Relaxed crystal structures

Sc5GeS4 (I4/m), relaxed in r2SCAN+rVV10:
{"group": "I4/m", "cell": {"a": 8.324, "c": 5.253}, "sites": [["Sc", "2a", 0, 0, 0], ["Sc", "8h", 0.2004, 0.4001, 0], ["Ge", "2b", 0, 0, 0.5], ["S", "8h", 0.0999, 0.6987, 0]]}

Sc4BiS2 (Cmcm), relaxed in r2SCAN+rVV10:
{"group": "Cmcm", "cell": {"a": 3.834, "b": 12.149, "c": 12.403}, "sites": [["Sc", "4a", 0, 0, 0], ["Sc", "4c", 0, 0.4252, 0.25], ["Sc", "8f", 0, 0.26, 0.6146], ["Bi", "4c", 0, 0.1078, 0.25], ["S", "8f", 0, 0.3678, 0.0572]]}

Sc4BiS2 (Pnma), relaxed in r2SCAN+rVV10:
{"group": "Pnma", "cell": {"a": 11.385, "b": 3.78, "c": 13.383}, "sites": [["Bi", "4c", 0.7616, 0.25, 0.6705], ["S", "4c", 0.4121, 0.25, 0.0974], ["S", "4c", 0.4419, 0.25, 0.6064], ["Sc", "4c", 0.1998, 0.25, 0.1564], ["Sc", "4c", 0.1194, 0.25, 0.4699], ["Sc", "4c", 0.5271, 0.25, 0.784], ["Sc", "4c", 0.4112, 0.25, 0.4219]]}

Sc4BiS2 (Pnma), relaxed in LDA:
{"group": "Pnma", "cell": {"a": 11.178, "b": 3.715, "c": 13.121}, "sites": [["Bi", "4c", 0.7594, 0.25, 0.6687], ["S", "4c", 0.4144, 0.25, 0.0981], ["S", "4c", 0.4382, 0.25, 0.6078], ["Sc", "4c", 0.2026, 0.25, 0.1577], ["Sc", "4c", 0.1202, 0.25, 0.4718], ["Sc", "4c", 0.5253, 0.25, 0.7845], ["Sc", "4c", 0.4155, 0.25, 0.4218]]}
